Relaxed structures from a DFT study of F on O's site in amorphous In2O3

They can include metastable forms and reference structures, such as a clean host or a free molecule. Learned potentials proposed many of the starting structures, and made any amorphous part.

A periodic cell (FIn72O107, charge +1), relaxed in r2SCAN:
180
Lattice="13.4489 0 0 0 13.4489 0 0 0 13.4489" pbc="T T T"
O 9.071 3.916 0.237
In 2.298 7.637 0.267
In 5.033 10.304 0.283
In 2.205 12.632 0.314
In 13.289 10.466 0.415
O 9.628 0.575 0.504
O 6.679 1.751 0.454
O 3.945 6.457 0.618
In 10.648 8.348 0.861
O 12.089 1.693 0.998
O 7.042 7.493 1.11
In 8.5 12.022 1.084
O 3.474 0.656 1.153
In 7.929 5.503 1.216
O 6.985 10.554 1.175
O 3.441 11.276 1.154
In 11.605 13.101 1.248
In 10.142 2.519 1.334
O 1.383 9.174 1.345
O 0.985 6.366 1.399
O 0.414 12.358 1.432
In 2.201 2.221 1.623
In 12.654 5.053 1.659
O 3.497 3.874 1.758
O 4.532 8.982 1.854
O 10.336 11.587 1.925
O 11.588 6.793 2.038
O 12.226 9.473 1.952
O 0.677 3.641 2.21
In 5.062 7.044 2.249
In 7.182 1.45 2.506
O 6.149 5.128 2.584
In 7.458 9.087 2.574
O 9.525 8.701 2.711
In 2.862 9.981 2.736
O 7.688 12.956 2.748
O 11.303 3.709 2.78
In 13.427 7.914 2.814
O 8.76 2.669 2.897
In 1.984 5.188 2.935
In 12.802 2.279 3.232
O 8.857 5.633 3.182
O 1.36 1.261 3.331
O 11.986 0.303 3.403
In 10.999 10.248 3.433
In 4.755 3.828 3.466
In 0.56 12.771 3.547
O 5.556 1.979 3.658
O 3.548 6.372 3.681
In 10.371 6.98 3.839
O 0.212 5.957 3.861
O 6.414 7.664 3.902
O 1.404 8.77 4.09
O 2.137 11.542 4.068
O 2.872 3.689 4.44
In 9.808 3.8 4.357
In 7.077 5.779 4.4
O 7.317 10.124 4.449
O 12.739 11.271 4.404
O 11.834 8.425 4.461
O 3.899 9.607 4.601
In 7.631 12.25 4.75
O 9.831 11.292 4.846
O 5.502 12.555 4.88
O 13.366 3.079 5.157
In 2.885 7.711 5.229
In 1.809 1.984 5.311
In 11.453 12.734 5.263
O 5.476 4.584 5.438
O 10.943 5.425 5.35
In 5.709 9.083 5.436
O 7.696 0.812 5.476
In 5.56 1.047 5.532
In 3.698 11.815 5.494
O 10.467 2.209 5.604
In 0.851 10.214 5.553
O 0.163 0.271 5.74
O 8.23 4.619 5.714
In 13.188 5.267 5.734
O 9.467 7.742 5.716
In 8.798 9.743 6.033
O 3.359 0.65 6.118
In 3.481 4.732 6.224
O 1.937 6.055 6.387
O 4.703 7.358 6.365
In 11.493 8.323 6.548
In 12.16 2.302 6.817
O 2.031 8.802 6.872
O 12.751 9.933 6.899
O 4.798 10.629 6.934
O 2.067 11.433 6.877
O 7.903 11.486 6.861
In 9.117 1.247 6.974
In 9.401 5.912 6.996
O 2.384 3.087 7.111
In 6.699 3.971 7.118
O 7.146 8.777 7.125
O 10.644 13.072 7.084
O 12.883 6.886 7.191
O 5.533 2.194 7.304
O 12.849 4.169 7.574
In 1.051 13.132 7.551
O 10.191 10.018 7.783
O 7.364 5.843 8.041
F 4.628 4.82 8.089
In 5.815 7.326 8.08
In 3.648 1.634 8.172
O 8.092 2.833 8.181
In 1.322 7.342 8.172
In 3.274 9.906 8.188
In 6.504 10.628 8.186
O 0.09 1.539 8.268
O 10.468 7.346 8.272
O 10.8 1.837 8.461
O 10.208 4.7 8.493
In 9.37 11.97 8.465
O 8.211 0.21 8.606
In 0.995 3.475 8.784
In 11.971 5.729 8.806
In 12.255 10.372 8.815
O 2.461 0.103 9.07
O 5.272 9.095 9.119
O 13.201 12.209 9.069
In 6.814 1.527 9.345
O 0.803 5.662 9.32
In 9.301 8.716 9.351
O 2.833 8.154 9.529
In 12.013 0.618 9.678
O 2.907 3.035 9.699
In 9.673 3.056 9.684
O 0.17 8.927 9.662
O 8.208 10.489 9.702
O 5.918 11.923 9.676
O 4.901 1.094 9.85
O 2.762 11.007 9.963
O 5.426 6.408 10.115
In 7.448 5.598 10.179
O 6.357 3.726 10.322
In 4.411 4.395 10.297
O 10.525 12.559 10.307
O 11.008 9.535 10.355
In 4.154 12.642 10.375
O 8.181 7.505 10.679
In 1.155 12.487 10.683
O 11.827 6.098 10.915
In 4.707 8.201 10.906
O 0.528 3.478 10.985
In 1.846 9.35 11.029
O 0.073 0.748 11.139
O 8.139 1.728 11.059
O 8.947 4.467 11.078
In 12.431 8.045 11.171
O 10.984 1.995 11.268
In 6.979 11.263 11.325
In 1.042 5.454 11.384
In 2.305 2.09 11.504
O 3.11 5.178 11.723
In 9.594 0.44 11.823
O 2.793 13.434 11.847
O 0.964 7.446 11.999
In 10.498 10.829 11.958
O 6.192 9.389 12.071
O 1.132 11.012 12.226
O 4.236 2.669 12.363
In 7.426 3.178 12.392
In 10.421 5.199 12.358
O 3.458 8.932 12.376
O 8.612 12.058 12.354
O 5.353 12.295 12.406
In 12.773 2.358 12.487
In 7.86 8.152 12.692
O 12.02 9.073 12.84
O 11.887 11.945 12.96
O 6.464 4.882 13.102
O 9.319 9.536 13.126
In 4.965 0.82 13.187
O 12.097 4.333 13.211
O 1.259 2.029 13.27
In 4.371 4.56 13.394
O 9.427 6.713 13.403

A periodic cell (FIn72O107, charge +1), relaxed in HSE06:
180
Lattice="13.4489 0 0 0 13.4489 0 0 0 13.4489" pbc="T T T"
O 9.053 3.908 0.234
In 2.284 7.624 0.269
In 5.079 10.284 0.317
In 2.225 12.546 0.288
In 13.292 10.442 0.423
O 9.646 0.575 0.492
O 6.686 1.731 0.493
O 3.908 6.423 0.634
In 10.673 8.323 0.862
O 12.1 1.681 0.969
O 3.396 0.643 1.111
O 7.049 7.489 1.095
In 8.52 12.026 1.107
In 7.926 5.505 1.211
O 7.022 10.54 1.199
O 3.496 11.265 1.166
In 11.622 13.1 1.234
In 10.162 2.526 1.312
O 1.408 9.178 1.337
O 0.968 6.377 1.434
O 0.434 12.342 1.426
In 2.157 2.22 1.605
In 12.651 5.044 1.636
O 3.487 3.841 1.768
O 4.532 8.959 1.85
O 12.24 9.455 1.967
O 10.351 11.614 1.951
O 11.594 6.773 2.059
O 0.661 3.652 2.237
In 5.046 7.029 2.243
In 7.214 1.453 2.532
O 6.131 5.128 2.59
In 7.477 9.062 2.583
O 9.538 8.692 2.698
In 2.873 9.973 2.738
O 11.31 3.698 2.772
In 13.429 7.898 2.842
O 7.687 12.954 2.756
O 8.8 2.652 2.892
In 1.974 5.185 2.95
O 8.844 5.639 3.177
O 1.343 1.267 3.321
In 12.797 2.281 3.252
O 12.002 0.304 3.41
In 11.009 10.238 3.428
In 4.743 3.818 3.468
In 0.572 12.767 3.543
O 5.592 1.999 3.669
O 3.533 6.373 3.674
In 10.366 6.983 3.838
O 0.24 5.965 3.908
O 6.414 7.663 3.886
O 1.409 8.774 4.096
O 2.145 11.539 4.056
In 9.809 3.813 4.344
O 2.87 3.67 4.448
In 7.059 5.779 4.385
O 12.747 11.277 4.416
O 11.831 8.417 4.461
O 7.326 10.116 4.451
O 3.908 9.609 4.595
O 9.847 11.258 4.847
In 7.602 12.237 4.752
O 5.488 12.557 4.887
O 13.347 3.067 5.176
In 2.898 7.712 5.228
In 11.444 12.718 5.244
In 1.79 1.961 5.314
O 10.932 5.434 5.339
O 5.461 4.599 5.434
In 5.714 9.094 5.426
O 7.684 0.788 5.481
In 5.553 1.047 5.525
In 3.689 11.812 5.493
O 10.439 2.26 5.634
In 0.851 10.21 5.556
O 0.22 0.265 5.732
O 8.222 4.652 5.705
In 13.171 5.26 5.741
O 9.483 7.762 5.721
In 8.805 9.752 6.049
O 3.374 0.661 6.108
In 3.464 4.696 6.222
O 1.975 6.063 6.398
O 4.723 7.398 6.355
In 11.503 8.313 6.542
In 12.127 2.329 6.838
O 2.038 8.804 6.867
O 12.762 9.902 6.915
O 4.787 10.64 6.943
O 2.056 11.437 6.867
O 7.896 11.481 6.865
In 9.101 1.246 6.963
In 9.4 5.929 6.988
O 10.616 13.086 7.042
O 2.364 3.069 7.116
In 6.704 3.98 7.095
O 7.144 8.794 7.115
O 12.886 6.879 7.195
O 5.519 2.229 7.267
O 12.851 4.176 7.583
In 1.031 13.126 7.56
O 10.199 10.051 7.813
O 7.356 5.846 8.038
F 4.601 4.847 8.08
In 1.347 7.331 8.149
In 5.826 7.341 8.061
In 3.648 1.628 8.152
O 8.079 2.841 8.179
In 3.265 9.92 8.181
In 6.496 10.629 8.188
O 0.049 1.532 8.266
O 10.458 7.367 8.262
O 10.777 1.831 8.466
O 10.216 4.714 8.47
In 9.359 11.984 8.461
O 8.2 0.218 8.598
In 0.988 3.45 8.782
In 11.97 5.742 8.803
In 12.265 10.359 8.823
O 2.438 0.118 9.058
O 5.281 9.087 9.108
O 13.186 12.206 9.077
In 6.821 1.545 9.347
O 0.819 5.67 9.298
In 9.324 8.737 9.374
O 2.827 8.181 9.512
In 11.987 0.626 9.69
O 2.926 3.037 9.698
In 9.672 3.081 9.663
O 0.173 8.945 9.702
O 8.205 10.497 9.708
O 5.884 11.876 9.702
O 4.913 1.067 9.78
O 2.756 11.024 9.956
O 5.432 6.429 10.109
In 7.448 5.612 10.169
O 6.355 3.75 10.326
In 4.427 4.421 10.26
O 10.495 12.582 10.321
O 11.024 9.546 10.381
In 4.143 12.658 10.382
O 8.19 7.512 10.684
In 1.14 12.512 10.684
O 0.513 3.494 10.929
O 11.781 6.123 10.888
In 4.719 8.224 10.889
In 1.861 9.364 11.023
O 8.097 1.724 11.082
O 8.94 4.473 11.059
O 0.006 0.722 11.172
In 12.454 8.03 11.184
O 10.953 2.014 11.256
In 1.108 5.438 11.335
In 6.972 11.273 11.333
In 2.375 2.13 11.522
O 3.139 5.109 11.718
O 2.757 0 11.832
In 9.569 0.458 11.824
O 0.99 7.397 11.989
In 10.482 10.846 11.953
O 6.202 9.399 12.089
O 1.152 11.027 12.236
In 10.403 5.202 12.34
O 4.287 2.63 12.397
In 7.406 3.168 12.413
O 3.453 8.897 12.353
O 8.602 12.056 12.372
O 5.349 12.32 12.413
In 12.771 2.378 12.452
In 7.882 8.159 12.695
O 12.072 9.004 12.873
O 11.884 11.885 12.99
O 6.45 4.85 13.138
O 9.362 9.512 13.112
O 1.272 2.249 13.222
O 12.046 4.321 13.214
In 4.976 0.801 13.256
In 4.367 4.533 13.411
O 9.432 6.702 13.406

A periodic cell (FIn72O107, charge -1), relaxed in r2SCAN:
180
Lattice="13.4489 0 0 0 13.4489 0 0 0 13.4489" pbc="T T T"
O 9.364 6.738 0.02
In 2.216 7.62 0.217
In 4.99 10.363 0.248
O 8.958 3.96 0.256
In 2.142 12.796 0.336
In 13.314 10.496 0.421
O 9.616 0.598 0.529
O 6.615 1.838 0.571
O 3.841 6.471 0.692
In 10.637 8.381 0.854
O 12.101 1.701 0.993
O 6.986 7.546 1.096
O 3.325 11.298 1.077
In 8.484 12.102 1.123
O 3.596 0.675 1.224
In 10.174 2.61 1.248
In 7.863 5.547 1.215
O 6.973 10.633 1.16
In 11.593 13.11 1.238
O 1.374 9.163 1.345
O 0.912 6.391 1.409
O 0.355 12.313 1.482
In 2.232 2.201 1.615
In 12.631 5.058 1.588
O 3.478 3.892 1.733
O 4.588 9.091 1.888
O 10.327 11.569 1.889
O 11.577 6.806 2.021
O 12.222 9.477 1.965
O 0.679 3.631 2.102
In 5.024 7.117 2.244
In 7.418 9.153 2.55
In 7.191 1.51 2.56
O 6.119 5.197 2.557
O 9.499 8.734 2.699
In 2.848 10.005 2.717
O 11.32 3.743 2.77
In 13.417 7.91 2.817
O 7.695 13.01 2.819
O 8.82 2.669 2.87
In 1.964 5.187 2.886
In 12.791 2.258 3.134
O 8.842 5.675 3.147
O 1.335 1.233 3.29
O 11.942 0.292 3.398
In 10.979 10.254 3.429
In 4.723 3.924 3.469
In 0.512 12.742 3.564
O 5.566 2.09 3.68
O 3.518 6.377 3.651
In 10.356 7.001 3.812
O 0.237 5.948 3.883
O 6.385 7.736 3.883
O 1.41 8.722 4.102
O 2.094 11.517 4.061
In 9.814 3.816 4.321
O 2.839 3.639 4.438
In 7.073 5.862 4.36
O 12.698 11.234 4.425
O 11.843 8.401 4.483
O 7.293 10.171 4.459
O 3.861 9.622 4.616
O 9.805 11.293 4.841
In 7.558 12.288 4.808
O 5.419 12.584 4.842
O 13.299 3.023 5.078
In 1.718 1.93 5.282
O 10.94 5.454 5.328
In 2.887 7.645 5.27
In 11.414 12.725 5.259
O 5.433 4.799 5.375
In 5.691 9.137 5.445
In 5.415 1.076 5.492
In 3.65 11.779 5.496
O 7.555 0.825 5.59
O 10.366 2.218 5.609
O 8.218 4.625 5.611
In 0.825 10.14 5.551
O 0.147 0.19 5.68
In 13.209 5.259 5.731
O 9.428 7.764 5.658
In 8.794 9.764 6.048
O 3.216 0.561 6.115
In 3.45 4.5 6.301
O 1.986 5.963 6.447
O 4.694 7.499 6.408
In 11.511 8.276 6.57
In 12.088 2.302 6.74
O 5.027 2.585 6.9
In 6.649 3.97 6.948
In 9.358 5.937 6.904
O 1.99 8.701 6.923
O 12.731 9.911 6.911
O 2.032 11.339 6.873
O 7.876 11.505 6.894
In 9.05 1.279 7.045
O 4.794 10.665 6.964
O 2.152 2.996 7.146
O 7.155 8.796 7.136
O 10.601 13.08 7.073
O 12.914 6.835 7.344
O 12.839 4.181 7.468
In 1.053 13.066 7.489
O 10.181 10.019 7.792
O 7.346 5.821 7.915
O 7.88 2.79 8.047
O 13.425 1.408 8.145
In 3.528 1.677 8.145
F 4.505 4.918 8.142
In 5.838 7.327 8.087
O 10.433 7.338 8.194
In 3.283 9.83 8.181
In 6.5 10.598 8.234
In 1.378 7.199 8.267
O 10.766 1.81 8.444
O 10.036 4.747 8.459
In 9.365 11.953 8.483
O 8.281 0.225 8.744
In 12.283 10.367 8.836
In 0.727 3.258 8.873
In 11.871 5.661 8.874
O 2.447 0.073 9.014
O 13.228 12.209 9.103
O 5.254 9.083 9.153
In 9.35 8.682 9.386
In 6.935 1.597 9.498
O 4.944 1.126 9.588
O 2.853 8.114 9.574
In 12.004 0.55 9.656
O 0.223 8.989 9.701
O 8.214 10.441 9.731
O 5.98 11.937 9.714
O 2.73 3.066 9.767
In 10.371 3.229 9.842
O 2.811 11.019 9.926
In 7.619 5.468 10.005
O 12.471 3.884 10.059
O 5.605 6.389 10.056
O 6.41 3.682 10.337
In 4.472 4.342 10.258
O 10.546 12.513 10.3
In 4.197 12.686 10.268
O 11.042 9.543 10.354
O 8.276 7.383 10.664
In 1.223 12.586 10.667
O 0.256 1.035 10.934
O 11.444 6.365 10.883
In 4.697 8.062 10.922
In 1.34 5.507 10.976
In 1.889 9.425 11.041
O 9.009 4.287 11.061
In 12.495 8.064 11.194
O 7.819 1.465 11.39
O 11.034 1.795 11.353
In 7.005 11.229 11.366
O 3.403 5.479 11.586
In 2.314 2.091 11.662
O 2.94 0.006 11.79
In 9.534 0.399 11.831
O 1.003 7.442 11.927
In 10.528 10.82 11.967
O 1.058 3.754 12.098
O 6.186 9.351 12.064
O 1.129 11.107 12.195
O 4.261 2.702 12.355
In 10.327 5.292 12.355
O 3.476 8.918 12.381
O 8.651 12.008 12.388
In 12.856 2.441 12.509
In 7.379 3.183 12.451
O 5.421 12.277 12.451
In 7.839 8.111 12.644
O 12.049 9.114 12.855
O 11.904 11.989 12.933
O 9.325 9.48 13.049
O 6.426 4.929 13.086
In 5.025 0.798 13.214
O 11.781 4.194 13.32
O 1.244 1.373 13.422
In 4.35 4.63 13.363

A periodic cell (FIn72O107, charge -1), relaxed in HSE06:
180
Lattice="13.4489 0 0 0 13.4489 0 0 0 13.4489" pbc="T T T"
O 9.376 6.733 0.009
O 8.962 3.955 0.243
In 2.213 7.606 0.204
In 5.043 10.413 0.312
In 2.143 12.777 0.326
In 13.319 10.48 0.429
O 9.631 0.602 0.533
O 6.636 1.817 0.58
O 3.832 6.451 0.682
In 10.658 8.36 0.864
O 12.098 1.693 0.995
O 7.004 7.542 1.094
O 3.327 11.291 1.076
In 8.502 12.096 1.145
O 3.57 0.656 1.233
In 10.182 2.615 1.248
In 7.869 5.55 1.203
O 7.013 10.614 1.223
O 1.381 9.146 1.339
In 11.603 13.104 1.251
O 0.911 6.383 1.423
O 0.362 12.3 1.486
In 2.219 2.186 1.616
In 12.634 5.05 1.584
O 3.472 3.871 1.73
O 4.566 9.077 1.864
O 10.335 11.589 1.929
O 11.589 6.792 2.037
O 12.232 9.463 1.976
O 0.677 3.628 2.108
In 5.019 7.118 2.221
O 6.112 5.204 2.547
In 7.22 1.51 2.566
In 7.456 9.126 2.578
O 9.523 8.72 2.704
In 2.845 9.998 2.71
O 11.325 3.734 2.769
In 13.429 7.898 2.826
O 7.7 13.013 2.826
O 8.835 2.679 2.868
In 1.969 5.18 2.885
In 12.789 2.252 3.141
O 8.838 5.688 3.139
O 1.323 1.232 3.29
O 11.957 0.285 3.411
In 11 10.239 3.436
In 4.725 3.921 3.453
O 3.514 6.385 3.631
In 0.524 12.732 3.569
O 5.594 2.106 3.664
In 10.363 7.004 3.82
O 0.268 5.944 3.903
O 6.385 7.739 3.87
O 2.106 11.51 4.047
O 1.415 8.724 4.105
In 9.81 3.839 4.318
In 7.062 5.866 4.335
O 2.848 3.627 4.428
O 12.712 11.23 4.439
O 11.858 8.384 4.487
O 7.307 10.166 4.476
O 3.877 9.62 4.606
In 7.525 12.28 4.811
O 5.404 12.588 4.847
O 9.838 11.251 4.856
O 13.276 2.994 5.083
In 1.701 1.917 5.28
O 10.939 5.469 5.312
In 2.91 7.649 5.257
In 11.419 12.704 5.255
O 5.437 4.807 5.354
In 5.699 9.149 5.445
In 5.409 1.087 5.464
In 3.641 11.777 5.488
O 7.539 0.812 5.576
O 10.335 2.282 5.642
O 8.214 4.685 5.614
In 0.819 10.123 5.56
O 0.182 0.166 5.676
In 13.186 5.247 5.713
O 9.461 7.788 5.682
O 3.24 0.579 6.087
In 8.807 9.78 6.076
In 3.46 4.475 6.279
O 2.043 5.965 6.443
O 4.718 7.519 6.403
In 11.528 8.251 6.568
In 12.047 2.341 6.769
O 5.025 2.61 6.859
In 6.648 4 6.934
In 9.358 5.96 6.924
O 1.994 8.69 6.907
O 12.729 9.88 6.931
O 2.018 11.341 6.854
O 7.864 11.506 6.897
In 9.022 1.288 7.027
O 4.779 10.676 6.972
O 10.56 13.108 7.028
O 2.154 2.986 7.128
O 7.157 8.816 7.141
O 12.93 6.824 7.344
O 12.881 4.183 7.446
In 1.019 13.051 7.496
O 10.178 10.071 7.836
O 7.851 2.797 8.019
O 7.348 5.828 7.957
O 13.397 1.411 8.136
In 3.531 1.676 8.096
F 4.495 4.914 8.135
In 5.849 7.348 8.081
In 1.429 7.145 8.23
O 10.427 7.367 8.21
In 3.263 9.831 8.163
In 6.488 10.62 8.24
O 10.126 4.722 8.374
O 10.743 1.805 8.466
In 9.351 11.986 8.486
O 8.235 0.23 8.708
In 12.265 10.358 8.846
In 0.74 3.244 8.851
In 11.902 5.669 8.866
O 2.43 0.087 8.98
O 5.255 9.091 9.137
O 13.202 12.206 9.099
In 9.344 8.716 9.402
O 4.962 1.111 9.503
In 6.939 1.628 9.491
O 2.839 8.136 9.542
In 11.993 0.564 9.667
O 8.189 10.47 9.737
O 2.733 3.034 9.755
In 10.388 3.26 9.83
O 0.194 9.032 9.759
O 5.911 11.895 9.761
O 2.77 11.027 9.895
O 12.486 3.893 10.013
In 7.559 5.508 10.059
O 5.567 6.423 10.059
In 4.448 4.344 10.229
In 4.138 12.716 10.177
O 10.522 12.554 10.311
O 6.383 3.702 10.352
O 11.022 9.56 10.385
O 8.246 7.424 10.677
In 1.198 12.567 10.669
O 0.227 0.987 10.946
O 11.465 6.36 10.878
In 4.712 8.127 10.908
O 9.022 4.34 11.019
In 1.328 5.484 10.975
In 1.882 9.424 11.026
In 12.495 8.061 11.209
O 7.854 1.505 11.364
O 11.03 1.825 11.361
In 6.992 11.256 11.387
O 3.376 5.386 11.597
In 2.325 2.076 11.664
In 9.539 0.415 11.847
O 2.938 13.431 11.756
O 0.994 7.396 11.928
In 10.517 10.825 11.989
O 1.031 3.708 12.052
O 6.188 9.381 12.099
O 1.127 11.106 12.201
In 10.336 5.293 12.345
O 3.445 8.886 12.343
O 4.252 2.65 12.398
O 8.654 12.014 12.405
In 12.854 2.418 12.516
In 7.376 3.169 12.47
O 5.496 12.284 12.573
In 7.852 8.144 12.663
O 12.065 9.083 12.878
O 11.893 11.957 12.967
O 6.42 4.896 13.104
O 9.348 9.48 13.083
In 5.028 0.783 13.269
O 11.783 4.2 13.32
O 1.256 1.358 13.414
In 4.345 4.606 13.362
